Relaxed structures from a DFT study of Al substituting for Si at the coincidence interface of B20 CoSi(001) with Ti-terminated TiN(111)

They can include metastable forms and reference structures, such as a clean host or a free molecule. Learned potentials proposed many of the starting structures, and made any amorphous part.

A periodic cell (AlCo72N45Si71Ti60), relaxed in r2SCAN with the first 54 atoms held:
249
Lattice="8.7644 0 0 -4.3822 13.1466 0 -0.7296 0.1152 23.0593" pbc="T T T"
N 1.45 0.997 18.618
N 7.294 0.954 18.637
N 2.917 3.534 18.581
N 0.014 3.611 18.566
N 5.823 3.569 18.634
N -1.472 6.168 18.585
N 1.44 6.208 18.599
N 4.365 6.162 18.616
N 4.38 0.949 18.683
N -2.945 8.817 18.679
N -0.006 8.824 18.674
N 2.901 8.774 18.662
N -1.475 11.44 18.699
N -4.361 11.509 18.673
N 1.457 11.472 18.734
Ti 2.895 5.268 19.647
Ti -1.435 2.768 19.661
Ti -1.472 7.897 19.737
Ti 2.973 10.552 19.706
Ti 0.004 0.122 19.779
Ti 2.877 0.099 19.753
Ti 4.371 2.693 19.843
Ti 1.453 2.789 19.82
Ti 5.835 5.296 19.815
Ti -0.015 5.352 19.8
Ti 4.337 7.865 19.83
Ti -2.953 10.542 19.849
Ti 1.444 7.903 19.906
Ti -0.01 10.596 19.942
Ti 1.472 13.241 19.915
Co -0.924 4.048 21.729
Co 3.558 4.154 21.725
Si 2.731 1.835 21.796
Si -1.687 6.347 21.818
Si 2.69 6.474 21.803
Si 6.923 1.785 21.872
Co -0.784 8.612 21.863
Co 3.519 8.699 21.856
Co -0.718 12.825 21.891
Co 3.406 12.785 21.879
Si -1.666 10.73 22
Si 2.469 10.727 22.034
Si 1.313 4.169 22.196
Si -3.056 12.839 22.184
Si 5.69 4.057 22.405
Si -3.041 8.518 22.393
Co 0.435 1.923 22.494
Co 0.453 6.366 22.608
Co 4.849 6.366 22.59
Si 1.326 8.508 22.609
Co 4.795 1.92 22.721
Co -3.926 10.729 22.677
Si 1.307 12.811 22.71
Co 0.402 10.696 22.89
Co -1.03 5.253 0.846
Co 3.334 5.26 0.805
Co 3.311 0.837 0.854
Co 7.763 0.877 0.944
Si -0.129 3.103 0.879
Si 4.19 3.125 0.889
Si 4.25 7.516 0.934
Si -0.156 7.497 0.95
Co -1.06 9.613 0.975
Co 3.353 9.649 1.015
Si 4.255 11.868 1.023
Si -0.194 11.885 1.054
Si 1.211 0.914 1.696
Si 1.215 5.287 1.672
Si 5.589 5.295 1.668
Si 5.575 0.925 1.779
Co 2.081 3.045 1.762
Co 6.483 3.056 1.782
Co -2.299 7.438 1.81
Co 2.095 7.434 1.813
Si -3.176 9.684 1.774
Si 1.206 9.668 1.865
Co -2.307 11.823 1.875
Co 2.093 11.829 1.906
Co -0.108 3.98 3.038
Co 4.268 3.983 3.03
Si 3.381 1.743 3.118
Si 7.785 1.75 3.14
Si -0.982 6.109 3.102
Si 3.406 6.115 3.095
Co -0.122 8.344 3.117
Co 4.275 8.358 3.109
Co -0.121 12.759 3.142
Co 4.28 12.761 3.135
Si -0.994 10.503 3.197
Si 3.411 10.514 3.211
Si 2.025 3.929 3.899
Si 6.412 3.933 3.908
Co 1.159 1.787 3.999
Co 5.532 1.787 3.998
Co 1.154 6.17 3.97
Co 5.537 6.168 3.968
Si -2.348 8.31 3.966
Si 2.037 8.308 3.972
Si -2.364 12.697 3.994
Si 2.026 12.699 4.009
Co -3.222 10.554 4.057
Co 1.151 10.556 4.062
Co 3.345 5.248 5.228
Co -1.031 5.251 5.246
Co 3.338 0.869 5.29
Co 7.736 0.873 5.295
Si -0.168 3.108 5.3
Si 4.211 3.106 5.28
Si -0.16 7.491 5.338
Si 4.236 7.5 5.329
Co -1.042 9.636 5.328
Co 3.351 9.636 5.328
Si -0.169 11.872 5.389
Si 4.223 11.877 5.391
Co 2.07 3.043 6.15
Si 1.201 5.298 6.093
Si 5.605 5.292 6.087
Si 1.192 0.915 6.171
Si 5.592 0.908 6.154
Co 6.47 3.041 6.153
Co -2.297 7.447 6.199
Co 2.076 7.463 6.182
Si -3.164 9.692 6.205
Si 1.214 9.696 6.2
Co -2.307 11.825 6.263
Co 2.086 11.826 6.254
Co -0.115 3.978 7.419
Co 4.286 3.971 7.386
Si 3.407 6.135 7.427
Si 3.382 1.732 7.511
Si -0.974 6.127 7.546
Co -0.105 8.374 7.479
Co 4.298 8.373 7.491
Co -0.092 12.752 7.51
Co 4.27 12.762 7.528
Si 7.783 1.742 7.597
Si -0.985 10.516 7.625
Si 3.405 10.516 7.623
Si 1.998 3.917 8.239
Si 6.443 3.924 8.268
Co 5.545 6.149 8.286
Co 1.164 6.165 8.294
Co 1.117 1.823 8.442
Co 5.57 1.778 8.351
Si -2.299 8.281 8.396
Si 2.022 8.296 8.366
Co 1.163 10.557 8.447
Si -2.388 12.685 8.404
Si 2.063 12.701 8.416
Co -3.244 10.556 8.495
Co 3.328 5.215 9.461
Co 3.325 0.86 9.632
Si 4.219 3.101 9.641
Co -1.032 5.154 9.674
Si 4.255 7.417 9.736
Co 3.375 9.56 9.742
Co -1.024 9.646 9.777
Co 7.731 0.851 9.865
Si -0.164 11.874 9.945
Al -0.127 7.421 9.963
Si -0.139 3.079 10.174
Si 4.225 11.754 10.165
Si 1.251 5.212 10.344
Si 5.382 5.17 10.322
Si 5.447 0.978 10.482
Co 2.194 3.107 10.47
Co 6.315 3.117 10.488
Co -2.387 7.199 10.536
Co 2.2 7.302 10.518
Si 1.237 9.578 10.539
Si 1.264 0.945 10.56
Si -3.163 9.447 10.555
Co -2.302 11.786 10.639
Co 1.987 11.877 10.627
Ti 4.391 2.688 12.44
Ti 2.909 5.328 12.418
Ti 2.91 0.089 12.513
Ti -0.038 5.386 12.498
Ti 4.361 8.022 12.46
Ti -1.519 8.055 12.541
Ti -0.011 10.632 12.539
Ti -4.392 13.142 12.535
Ti 1.415 2.681 12.604
Ti 7.308 2.663 12.584
Ti 1.45 8.031 12.623
Ti 2.904 10.578 12.562
Ti 5.893 5.375 12.653
Ti -2.947 10.66 12.706
Ti 1.488 13.162 12.698
N 4.379 4.455 13.631
N -0.015 1.784 13.74
N 2.922 1.831 13.674
N 5.833 1.825 13.725
N -1.446 4.422 13.684
N 1.447 4.486 13.658
N -0.027 7.109 13.68
N 2.915 7.098 13.685
N 5.82 7.15 13.708
N -1.478 9.765 13.739
N -0.017 12.359 13.725
N 4.358 9.719 13.759
N 1.449 9.761 13.776
N 2.93 12.313 13.79
N -2.924 12.393 13.774
Ti 1.456 0.955 14.934
Ti 4.365 0.963 14.943
Ti -0.019 3.602 14.922
Ti 2.932 3.597 14.854
Ti 5.827 3.565 14.888
Ti -1.469 6.212 14.902
Ti 1.456 6.207 14.867
Ti 4.356 6.207 14.874
Ti -2.938 8.842 14.945
Ti 2.914 8.835 14.941
Ti -0.025 8.853 14.938
Ti 7.31 0.944 14.957
Ti -1.445 11.484 14.96
Ti 1.438 11.453 14.964
Ti 4.358 11.482 14.992
N 4.372 2.706 16.149
N -0.008 5.348 16.145
N 2.914 5.337 16.126
N 5.827 5.339 16.145
N 1.465 2.714 16.153
N 7.289 2.707 16.157
N -1.476 7.963 16.182
N 1.443 7.969 16.184
N 4.367 7.959 16.175
N -2.926 10.59 16.221
N -0.013 10.587 16.226
N 2.908 10.578 16.215
N -4.387 13.222 16.202
N -1.457 13.217 16.2
N 1.442 13.214 16.212
Ti 0.008 1.827 17.405
Ti 2.915 1.832 17.417
Ti 5.825 1.817 17.421
Ti 1.442 4.445 17.354
Ti 4.391 4.442 17.398
Ti -1.482 4.47 17.402
Ti -0.003 7.084 17.415
Ti 2.904 7.09 17.417
Ti 5.817 7.079 17.425
Ti -2.932 12.328 17.43
Ti -1.467 9.725 17.484
Ti 1.436 9.719 17.484
Ti 4.374 9.708 17.469
Ti 0.005 12.331 17.506
Ti 2.905 12.357 17.473

A periodic cell (AlCo72N45Si71Ti60), relaxed in r2SCAN with the first 54 atoms held:
249
Lattice="8.7644 0 0 -4.3822 13.1466 0 -0.7296 0.1152 23.0593" pbc="T T T"
N 1.45 0.997 18.618
N 7.294 0.954 18.637
N 2.917 3.534 18.581
N 0.014 3.611 18.566
N 5.823 3.569 18.634
N -1.472 6.168 18.585
N 1.44 6.208 18.599
N 4.365 6.162 18.616
N 4.38 0.949 18.683
N -2.945 8.817 18.679
N -0.006 8.824 18.674
N 2.901 8.774 18.662
N -1.475 11.44 18.699
N -4.361 11.509 18.673
N 1.457 11.472 18.734
Ti 2.895 5.268 19.647
Ti -1.435 2.768 19.661
Ti -1.472 7.897 19.737
Ti 2.973 10.552 19.706
Ti 0.004 0.122 19.779
Ti 2.877 0.099 19.753
Ti 4.371 2.693 19.843
Ti 1.453 2.789 19.82
Ti 5.835 5.296 19.815
Ti -0.015 5.352 19.8
Ti 4.337 7.865 19.83
Ti -2.953 10.542 19.849
Ti 1.444 7.903 19.906
Ti -0.01 10.596 19.942
Ti 1.472 13.241 19.915
Co -0.924 4.048 21.729
Co 3.558 4.154 21.725
Si 2.731 1.835 21.796
Si -1.687 6.347 21.818
Si 2.69 6.474 21.803
Si 6.923 1.785 21.872
Co -0.784 8.612 21.863
Co 3.519 8.699 21.856
Co -0.718 12.825 21.891
Co 3.406 12.785 21.879
Si -1.666 10.73 22
Si 2.469 10.727 22.034
Si 1.313 4.169 22.196
Si -3.056 12.839 22.184
Si 5.69 4.057 22.405
Si -3.041 8.518 22.393
Co 0.435 1.923 22.494
Co 0.453 6.366 22.608
Co 4.849 6.366 22.59
Si 1.326 8.508 22.609
Co 4.795 1.92 22.721
Co -3.926 10.729 22.677
Si 1.307 12.811 22.71
Co 0.402 10.696 22.89
Co -1.034 5.251 0.844
Co 3.331 5.258 0.803
Co 3.309 0.835 0.854
Co 7.761 0.876 0.944
Si -0.131 3.101 0.878
Si 4.188 3.123 0.888
Si -0.158 7.496 0.948
Si 4.248 7.515 0.933
Co -1.062 9.613 0.974
Co 3.35 9.649 1.015
Si 4.253 11.867 1.024
Si -0.195 11.884 1.054
Si 1.208 0.912 1.697
Si 1.212 5.283 1.671
Si 5.585 5.292 1.667
Si 5.572 0.922 1.78
Co 2.079 3.041 1.761
Co 6.48 3.053 1.781
Co -2.301 7.437 1.804
Co 2.093 7.433 1.81
Si -3.178 9.684 1.772
Si 1.204 9.668 1.866
Co -2.308 11.822 1.875
Co 2.091 11.826 1.908
Co -0.114 3.974 3.036
Co 4.262 3.979 3.029
Si 3.378 1.739 3.12
Si 7.78 1.745 3.141
Si -0.99 6.105 3.096
Si 3.399 6.111 3.092
Co -0.127 8.342 3.111
Co 4.27 8.357 3.104
Co -0.122 12.756 3.144
Co 4.276 12.758 3.137
Si -0.994 10.502 3.197
Si 3.405 10.51 3.215
Si 2.018 3.923 3.898
Si 6.404 3.926 3.905
Co 1.155 1.782 4
Co 5.528 1.783 4.001
Co 1.144 6.158 3.958
Co 5.53 6.164 3.96
Si -2.354 8.308 3.958
Si 2.032 8.304 3.967
Si -2.367 12.695 3.995
Si 2.022 12.692 4.015
Co -3.226 10.555 4.053
Co 1.148 10.55 4.07
Co -1.042 5.241 5.237
Co 3.335 5.242 5.224
Co 3.335 0.867 5.292
Co 7.731 0.868 5.298
Si -0.175 3.102 5.298
Si 4.204 3.103 5.284
Si -0.168 7.486 5.327
Si 4.225 7.496 5.321
Co -1.049 9.635 5.323
Co 3.343 9.634 5.333
Si -0.172 11.867 5.394
Si 4.217 11.87 5.397
Si 1.189 5.292 6.091
Si 5.588 5.289 6.081
Co 2.06 7.432 6.135
Si 1.188 0.911 6.173
Si 5.589 0.908 6.157
Co 2.065 3.04 6.153
Co 6.463 3.04 6.156
Co -2.309 7.435 6.173
Si -3.166 9.698 6.194
Si 1.206 9.677 6.219
Co -2.311 11.825 6.266
Co 2.082 11.82 6.264
Co -0.129 3.969 7.415
Co 4.274 3.982 7.388
Si 3.377 6.153 7.436
Si 3.379 1.737 7.517
Si -0.999 6.113 7.516
Co -0.162 8.358 7.464
Co 4.326 8.379 7.474
Co -0.097 12.758 7.508
Co 4.269 12.759 7.534
Si 7.781 1.742 7.597
Si -0.989 10.511 7.628
Si 3.401 10.507 7.651
Si 1.99 3.919 8.241
Si 6.437 3.938 8.271
Co 1.103 6.135 8.317
Co 5.534 6.157 8.279
Co 1.117 1.82 8.444
Co 5.568 1.785 8.353
Si -2.32 8.287 8.362
Al 2.036 8.31 8.363
Si -2.384 12.683 8.408
Si 2.063 12.715 8.418
Co -3.235 10.551 8.502
Co 1.143 10.603 8.462
Co 3.323 5.224 9.468
Co 3.334 0.857 9.637
Si 4.228 3.114 9.644
Co -1.007 5.184 9.679
Si 4.237 7.426 9.745
Co -0.979 9.558 9.768
Co 3.408 9.585 9.816
Co 7.742 0.856 9.864
Si -0.099 7.406 9.923
Si -0.151 11.874 9.965
Si -0.136 3.079 10.172
Si 4.243 11.764 10.169
Si 5.389 5.201 10.322
Si 1.254 5.177 10.357
Si 5.462 0.995 10.486
Co 2.205 3.092 10.468
Co 6.324 3.14 10.483
Co -2.311 7.22 10.497
Si 1.248 9.583 10.54
Si 1.273 0.94 10.562
Co 2.142 7.279 10.554
Si -3.126 9.444 10.559
Co -2.28 11.771 10.636
Co 2.003 11.89 10.638
Ti 4.391 2.689 12.441
Ti 2.91 5.331 12.423
Ti 2.912 0.088 12.518
Ti -0.032 5.39 12.504
Ti 4.368 8.025 12.452
Ti -1.504 8.063 12.524
Ti -0.008 10.632 12.541
Ti -4.392 13.144 12.538
Ti 1.417 2.684 12.602
Ti 7.31 2.663 12.584
Ti 1.451 8.035 12.631
Ti 2.905 10.583 12.57
Ti 5.899 5.375 12.651
Ti -2.946 10.662 12.711
Ti 1.488 13.164 12.702
N 4.383 4.457 13.628
N -0.013 1.786 13.74
N 2.923 1.833 13.674
N 5.835 1.828 13.726
N -1.442 4.421 13.684
N 1.449 4.488 13.661
N -0.024 7.112 13.68
N 2.92 7.103 13.688
N 5.827 7.154 13.696
N -1.477 9.766 13.74
N -0.016 12.361 13.728
N 4.36 9.72 13.758
N 1.452 9.764 13.781
N 2.931 12.317 13.796
N -2.923 12.396 13.776
Ti 1.458 0.957 14.934
Ti 4.366 0.965 14.944
Ti -0.018 3.603 14.922
Ti 2.935 3.599 14.854
Ti 5.829 3.567 14.888
Ti -1.468 6.215 14.9
Ti 1.46 6.208 14.87
Ti 4.359 6.21 14.872
Ti -2.935 8.841 14.942
Ti 2.919 8.839 14.944
Ti -0.024 8.856 14.94
Ti 7.311 0.947 14.959
Ti -1.443 11.486 14.962
Ti 1.438 11.457 14.968
Ti 4.361 11.485 14.995
N 4.373 2.707 16.149
N -0.007 5.349 16.145
N 2.917 5.338 16.126
N 5.828 5.341 16.144
N 1.466 2.716 16.153
N 7.291 2.708 16.158
N -1.475 7.964 16.181
N 1.444 7.97 16.184
N 4.37 7.959 16.175
N -2.925 10.59 16.221
N -0.012 10.588 16.227
N 2.909 10.579 16.216
N -4.386 13.224 16.203
N -1.456 13.218 16.201
N 1.442 13.216 16.214
Ti 0.008 1.827 17.405
Ti 2.916 1.832 17.417
Ti 5.825 1.818 17.421
Ti 1.443 4.446 17.355
Ti 4.392 4.443 17.398
Ti -1.481 4.471 17.402
Ti -0.003 7.084 17.415
Ti 2.906 7.091 17.417
Ti 5.818 7.079 17.423
Ti -2.932 12.329 17.431
Ti -1.467 9.725 17.484
Ti 1.436 9.719 17.485
Ti 4.375 9.709 17.469
Ti 0.006 12.331 17.507
Ti 2.906 12.357 17.473

A periodic cell (AlCo72N45Si71Ti60), relaxed in r2SCAN with the first 54 atoms held:
249
Lattice="8.7644 0 0 -4.3822 13.1466 0 -0.7296 0.1152 23.0593" pbc="T T T"
N 1.45 0.997 18.618
N 7.294 0.954 18.637
N 2.917 3.534 18.581
N 0.014 3.611 18.566
N 5.823 3.569 18.634
N -1.472 6.168 18.585
N 1.44 6.208 18.599
N 4.365 6.162 18.616
N 4.38 0.949 18.683
N -2.945 8.817 18.679
N -0.006 8.824 18.674
N 2.901 8.774 18.662
N -1.475 11.44 18.699
N -4.361 11.509 18.673
N 1.457 11.472 18.734
Ti 2.895 5.268 19.647
Ti -1.435 2.768 19.661
Ti -1.472 7.897 19.737
Ti 2.973 10.552 19.706
Ti 0.004 0.122 19.779
Ti 2.877 0.099 19.753
Ti 4.371 2.693 19.843
Ti 1.453 2.789 19.82
Ti 5.835 5.296 19.815
Ti -0.015 5.352 19.8
Ti 4.337 7.865 19.83
Ti -2.953 10.542 19.849
Ti 1.444 7.903 19.906
Ti -0.01 10.596 19.942
Ti 1.472 13.241 19.915
Co -0.924 4.048 21.729
Co 3.558 4.154 21.725
Si 2.731 1.835 21.796
Si -1.687 6.347 21.818
Si 2.69 6.474 21.803
Si 6.923 1.785 21.872
Co -0.784 8.612 21.863
Co 3.519 8.699 21.856
Co -0.718 12.825 21.891
Co 3.406 12.785 21.879
Si -1.666 10.73 22
Si 2.469 10.727 22.034
Si 1.313 4.169 22.196
Si -3.056 12.839 22.184
Si 5.69 4.057 22.405
Si -3.041 8.518 22.393
Co 0.435 1.923 22.494
Co 0.453 6.366 22.608
Co 4.849 6.366 22.59
Si 1.326 8.508 22.609
Co 4.795 1.92 22.721
Co -3.926 10.729 22.677
Si 1.307 12.811 22.71
Co 0.402 10.696 22.89
Co -1.03 5.255 0.845
Co 3.334 5.262 0.804
Co 3.311 0.84 0.855
Co 7.763 0.879 0.944
Si -0.128 3.105 0.879
Si 4.191 3.127 0.889
Si -0.156 7.5 0.949
Si 4.25 7.519 0.933
Co -1.06 9.616 0.975
Co 3.353 9.652 1.015
Si 4.256 11.872 1.023
Si -0.193 11.888 1.054
Si 1.211 0.919 1.697
Si 1.215 5.29 1.671
Si 5.589 5.299 1.667
Si 5.576 0.929 1.78
Co 2.081 3.049 1.763
Co 6.483 3.06 1.781
Co -2.299 7.443 1.807
Co 2.095 7.439 1.812
Si -3.175 9.69 1.773
Si 1.207 9.674 1.865
Co -2.306 11.829 1.876
Co 2.094 11.834 1.907
Co -0.108 3.985 3.037
Co 4.268 3.989 3.029
Si 3.382 1.75 3.119
Si 7.786 1.756 3.141
Si -0.982 6.115 3.098
Si 3.405 6.12 3.092
Co -0.122 8.35 3.114
Co 4.275 8.364 3.105
Co -0.12 12.766 3.143
Co 4.281 12.768 3.137
Si -0.992 10.51 3.197
Si 3.413 10.522 3.21
Si 2.024 3.937 3.9
Si 6.412 3.939 3.906
Co 1.16 1.794 4.002
Co 5.533 1.795 3.999
Co 1.153 6.178 3.967
Co 5.536 6.175 3.963
Si -2.348 8.32 3.961
Si 2.038 8.317 3.968
Si -2.362 12.706 3.996
Si 2.028 12.708 4.011
Co -3.22 10.566 4.056
Co 1.152 10.566 4.061
Co -1.032 5.259 5.241
Co 3.342 5.259 5.227
Co 3.337 0.882 5.291
Co 7.741 0.882 5.3
Si -0.166 3.117 5.301
Si 4.211 3.116 5.282
Si -0.161 7.502 5.333
Si 4.232 7.509 5.32
Co -1.038 9.648 5.328
Co 3.351 9.648 5.324
Si -0.168 11.882 5.389
Si 4.23 11.889 5.398
Si 1.198 5.314 6.095
Si 5.602 5.303 6.082
Si 1.196 0.927 6.181
Si 5.597 0.924 6.154
Co 2.07 3.061 6.153
Co 6.471 3.056 6.154
Co -2.301 7.458 6.183
Co 2.072 7.471 6.177
Si -3.161 9.705 6.198
Si 1.212 9.704 6.194
Co -2.302 11.836 6.272
Co 2.09 11.84 6.256
Co -0.117 3.998 7.416
Co 4.285 3.993 7.384
Si 3.4 6.15 7.427
Si 3.384 1.755 7.512
Si -0.985 6.135 7.52
Co -0.105 8.376 7.484
Co 4.292 8.382 7.478
Co -4.481 12.772 7.549
Co -0.087 12.775 7.498
Si 7.784 1.757 7.595
Si -0.97 10.527 7.645
Si 3.417 10.53 7.614
Si 1.994 3.94 8.241
Co 5.572 1.804 8.349
Si 6.446 3.95 8.27
Co 1.131 6.209 8.317
Co 5.544 6.168 8.279
Si 2.038 8.317 8.345
Co 1.114 1.851 8.441
Si -2.324 8.294 8.358
Co 1.195 10.539 8.429
Si -2.353 12.694 8.426
Si 2.049 12.706 8.429
Co -3.23 10.552 8.485
Co 3.322 5.244 9.463
Co 3.316 0.942 9.638
Si 4.219 3.133 9.646
Co -1.011 5.209 9.675
Si 4.248 7.428 9.745
Co 3.375 9.565 9.735
Co 7.735 0.888 9.844
Co -1.01 9.527 9.765
Si -0.118 7.413 9.973
Al -0.158 11.888 9.962
Si 4.233 11.794 10.08
Si -0.14 3.106 10.172
Si 5.386 5.208 10.321
Si 1.252 5.219 10.351
Si 5.459 1.008 10.481
Co 2.188 3.132 10.476
Co 6.321 3.154 10.48
Co -2.331 7.225 10.508
Co 2.141 7.325 10.495
Si 1.234 9.614 10.539
Si 1.261 0.954 10.558
Si -3.165 9.461 10.552
Co -2.365 11.774 10.653
Co 2.083 11.888 10.652
Ti 4.386 2.687 12.444
Ti 2.904 5.326 12.419
Ti 2.902 0.075 12.515
Ti -0.037 5.375 12.502
Ti 4.366 8.02 12.453
Ti -1.505 8.052 12.531
Ti -4.403 13.135 12.526
Ti 1.414 2.674 12.603
Ti 7.302 2.652 12.577
Ti 1.445 8.028 12.616
Ti -0.005 10.617 12.567
Ti 2.91 10.57 12.566
Ti 5.895 5.369 12.652
Ti -2.942 10.654 12.713
Ti 1.483 13.151 12.689
N 4.378 4.451 13.626
N -0.018 1.778 13.736
N 2.92 1.825 13.672
N 5.83 1.819 13.723
N -1.446 4.412 13.683
N 1.445 4.48 13.659
N -0.026 7.101 13.68
N 2.915 7.096 13.678
N 5.823 7.146 13.699
N -1.476 9.755 13.744
N -0.018 12.354 13.731
N 4.361 9.712 13.763
N 1.454 9.754 13.781
N 2.926 12.308 13.795
N -2.928 12.388 13.777
Ti 1.454 0.952 14.932
Ti 4.363 0.957 14.939
Ti -0.022 3.598 14.921
Ti 2.932 3.593 14.854
Ti 5.825 3.561 14.887
Ti -1.471 6.209 14.901
Ti 1.457 6.202 14.865
Ti 4.355 6.204 14.871
Ti -2.936 8.836 14.944
Ti -0.024 8.844 14.942
Ti 2.915 8.831 14.94
Ti 7.307 0.939 14.951
Ti -1.445 11.481 14.966
Ti 1.438 11.451 14.969
Ti 4.36 11.478 14.991
N 4.371 2.703 16.148
N -0.009 5.345 16.144
N 2.914 5.335 16.125
N 5.826 5.337 16.143
N 1.464 2.712 16.152
N 7.289 2.703 16.156
N -1.476 7.959 16.183
N 1.444 7.965 16.184
N 4.368 7.954 16.175
N -2.927 10.586 16.222
N -0.013 10.583 16.228
N 2.909 10.575 16.216
N -4.389 13.22 16.201
N -1.458 13.215 16.2
N 1.441 13.212 16.213
Ti 0.007 1.825 17.405
Ti 2.915 1.831 17.416
Ti 5.824 1.816 17.421
Ti 1.443 4.444 17.354
Ti 4.391 4.442 17.398
Ti -1.482 4.469 17.402
Ti -0.003 7.081 17.415
Ti 2.905 7.089 17.417
Ti 5.817 7.077 17.424
Ti -2.932 12.327 17.431
Ti -1.467 9.723 17.485
Ti 1.436 9.718 17.486
Ti 4.374 9.707 17.469
Ti 0.005 12.33 17.508
Ti 2.905 12.356 17.473
